Relaxed structures: R-3c LaCuO3(01-12) on P63mc ZnO(11-20)

1 cell of LaCuO3(01-12) on 1 of ZnO(11-20), with [01-1-1] along [0001]; the film is strained by +2.4% and −3.7% in the plane and +0.8% along its normal. The learned potential PET-MAD placed the film on the substrate, for up to three pairs of terminations. DFT then relaxed up to 6 Å on each side of the interface, with the rest of the substrate held and the rest of the film rigid, and the same atoms of each slab alone.

The interface (6 Cu, 6 La, 46 O and 28 Zn atoms), relaxed in r2SCAN+rVV10:
86
Lattice="5.2019 0 0 0 5.5981 0 0 0 46.08" pbc="T T F"
O 3.242 0.98 6.608
O 0.642 4.628 6.611
Zn 5.065 0.711 6.854
Zn 2.465 4.895 6.856
O 0.631 1.843 8.23
Zn 2.601 1.911 8.179
Zn 0 3.692 8.178
O 3.232 3.761 8.229
O 3.218 0.95 9.826
O 0.618 4.651 9.827
Zn 5.193 0.916 9.86
Zn 2.592 4.683 9.862
O 0.627 1.866 11.449
Zn 2.603 1.866 11.449
Zn 0.002 3.732 11.449
O 3.228 3.732 11.449
Zn 0.002 0.933 13.065
O 3.228 0.933 13.065
O 0.627 4.665 13.065
Zn 2.603 4.665 13.065
O 0.627 1.866 14.681
Zn 2.603 1.866 14.681
Zn 0.002 3.732 14.681
O 3.228 3.732 14.681
Zn 0.002 0.933 16.297
O 3.228 0.933 16.297
O 0.627 4.665 16.297
Zn 2.603 4.665 16.297
O 0.627 1.866 17.913
Zn 2.603 1.866 17.913
Zn 0.002 3.732 17.913
O 3.228 3.732 17.913
Zn 0.002 0.933 19.529
O 3.228 0.933 19.529
O 0.627 4.665 19.529
Zn 2.603 4.665 19.529
O 0.627 1.866 21.145
Zn 2.603 1.866 21.145
Zn 0.002 3.732 21.145
O 3.228 3.732 21.145
Zn 0 0.933 22.756
O 3.229 0.927 22.754
O 0.628 4.669 22.755
Zn 2.601 4.664 22.756
O 0.627 1.876 24.362
Zn 2.599 1.859 24.364
O 3.228 3.719 24.362
Zn 5.2 3.736 24.364
O 3.231 0.901 25.966
Zn 0.003 0.959 25.985
Zn 2.604 4.634 25.986
O 0.63 4.693 25.967
Zn 2.607 1.802 27.564
O 0.615 1.91 27.571
O 3.216 3.682 27.57
Zn 0.007 3.789 27.563
O 2.94 1.095 29.361
O 0.338 4.494 29.362
La 0.253 1.301 29.864
La 2.854 4.288 29.864
O 1.544 2.765 31.398
O 4.144 2.824 31.399
Cu 2.869 1.409 31.618
Cu 0.269 4.18 31.618
O 4.183 0.008 31.737
O 1.582 5.581 31.736
La 0.256 1.408 33.647
O 2.885 1.67 33.616
O 0.287 3.919 33.615
La 2.857 4.179 33.647
O 1.48 0.127 35.282
O 4.08 5.462 35.278
Cu 2.908 1.401 35.52
Cu 0.308 4.187 35.52
O 4.381 2.616 35.647
O 1.778 2.975 35.651
O 2.918 1.19 37.36
O 0.313 4.393 37.363
La 0.342 1.376 37.606
La 2.942 4.212 37.606
O 1.625 2.782 39.185
O 4.224 2.802 39.188
O 4.255 0.014 39.316
O 1.655 5.569 39.317
Cu 2.935 1.396 39.49
Cu 0.333 4.189 39.489

The strained slab of R-3c LaCuO3(01-12) alone (6 Cu, 6 La and 18 O atoms), relaxed in r2SCAN+rVV10:
30
Lattice="5.2019 0 0 0 5.5981 0 0 0 23.04" pbc="T T F"
O 2.881 1.077 6.488
O 0.28 4.505 6.49
La 0.234 1.266 6.947
La 2.834 4.318 6.947
O 1.492 2.707 8.418
O 4.093 2.874 8.419
Cu 2.864 1.407 8.63
Cu 0.263 4.175 8.63
O 4.232 0.072 8.761
O 1.632 5.511 8.761
O 2.88 1.669 10.622
O 0.281 3.915 10.62
La 0.258 1.413 10.695
La 2.859 4.169 10.696
O 1.476 0.124 12.307
O 4.077 5.46 12.302
Cu 2.904 1.399 12.545
Cu 0.304 4.184 12.544
O 4.378 2.613 12.671
O 1.774 2.973 12.675
O 2.913 1.187 14.384
O 0.309 4.391 14.387
La 0.338 1.373 14.631
La 2.938 4.209 14.63
O 1.621 2.78 16.21
O 4.22 2.8 16.213
O 4.252 0.012 16.341
O 1.651 5.567 16.342
Cu 2.931 1.394 16.515
Cu 0.329 4.187 16.514

The interface (6 Cu, 6 La, 46 O and 28 Zn atoms), relaxed in r2SCAN+rVV10:
86
Lattice="5.2019 0 0 0 5.5981 0 0 0 46.08" pbc="T T F"
O 3.242 0.98 6.769
O 0.642 4.628 6.771
Zn 5.065 0.711 7.014
Zn 2.465 4.895 7.017
Zn 2.601 1.911 8.339
Zn 0 3.692 8.338
O 0.631 1.843 8.39
O 3.232 3.761 8.389
O 3.218 0.95 9.987
Zn 5.193 0.916 10.02
O 0.618 4.651 9.988
Zn 2.592 4.683 10.022
O 0.627 1.866 11.609
Zn 2.603 1.866 11.609
Zn 0.002 3.732 11.609
O 3.228 3.732 11.609
Zn 0.002 0.933 13.225
O 3.228 0.933 13.225
O 0.627 4.665 13.225
Zn 2.603 4.665 13.225
O 0.627 1.866 14.841
Zn 2.603 1.866 14.841
Zn 0.002 3.732 14.841
O 3.228 3.732 14.841
Zn 0.002 0.933 16.457
O 3.228 0.933 16.457
O 0.627 4.665 16.457
Zn 2.603 4.665 16.457
O 0.627 1.866 18.073
Zn 2.603 1.866 18.073
Zn 0.002 3.732 18.073
O 3.228 3.732 18.073
Zn 0.002 0.933 19.689
O 3.228 0.933 19.689
O 0.627 4.665 19.689
Zn 2.603 4.665 19.689
O 0.627 1.866 21.305
Zn 2.603 1.866 21.305
Zn 0.002 3.732 21.305
O 3.228 3.732 21.305
Zn 0.007 0.926 22.913
O 3.238 0.932 22.912
O 0.637 4.664 22.913
Zn 2.608 4.67 22.914
O 0.652 1.865 24.51
Zn 2.624 1.869 24.531
Zn 0.023 3.723 24.53
O 3.253 3.727 24.509
Zn 0.031 0.921 26.119
O 3.272 0.914 26.116
O 0.671 4.676 26.116
Zn 2.632 4.669 26.12
O 0.681 1.957 27.608
O 3.282 3.631 27.608
Zn 2.716 1.751 27.798
Zn 0.115 3.836 27.797
O 2.207 0.357 29.178
O 4.808 5.229 29.178
Cu 0.578 1.371 29.415
Cu 3.179 4.215 29.415
O 4.399 2.645 29.781
O 1.798 2.941 29.781
O 0.545 1.036 31.304
La 3.121 1.398 31.329
La 0.52 4.186 31.329
O 3.147 4.55 31.305
O 1.909 2.686 33.133
O 4.51 2.898 33.136
Cu 0.507 1.389 33.275
Cu 3.107 4.195 33.275
O 4.321 0.085 33.521
O 1.72 5.499 33.519
La 3.073 1.414 35.15
O 0.495 1.679 35.227
O 3.089 3.907 35.223
La 0.471 4.17 35.151
O 1.891 0.134 37.046
O 4.493 5.452 37.042
Cu 0.464 1.417 37.191
Cu 3.065 4.172 37.191
O 4.237 2.65 37.394
O 1.637 2.943 37.4
La 3.015 1.257 38.9
La 0.415 4.336 38.901
O 0.487 1.077 39.329
O 3.091 4.52 39.336

The strained slab of R-3c LaCuO3(01-12) alone (6 Cu, 6 La and 18 O atoms), relaxed in r2SCAN+rVV10:
30
Lattice="5.2019 0 0 0 5.5981 0 0 0 23.04" pbc="T T F"
Cu 0.54 1.387 6.525
Cu 3.141 4.187 6.524
O 1.861 0.011 6.704
O 4.462 5.564 6.704
O 1.83 2.798 6.809
O 4.431 2.777 6.809
La 3.142 1.366 8.363
La 0.541 4.209 8.363
O 0.524 1.199 8.654
O 3.126 4.378 8.655
O 1.971 2.629 10.376
O 4.571 2.947 10.38
Cu 0.518 1.399 10.498
Cu 3.119 4.179 10.497
O 4.311 0.101 10.734
O 1.71 5.478 10.732
La 3.083 1.411 12.34
La 0.481 4.168 12.341
O 0.504 1.676 12.416
O 3.098 3.905 12.413
O 1.9 0.132 14.236
O 4.503 5.449 14.232
Cu 0.474 1.415 14.381
Cu 3.074 4.169 14.381
O 4.246 2.647 14.584
O 1.647 2.94 14.589
La 3.025 1.254 16.09
La 0.424 4.334 16.09
O 0.496 1.074 16.518
O 3.1 4.518 16.526
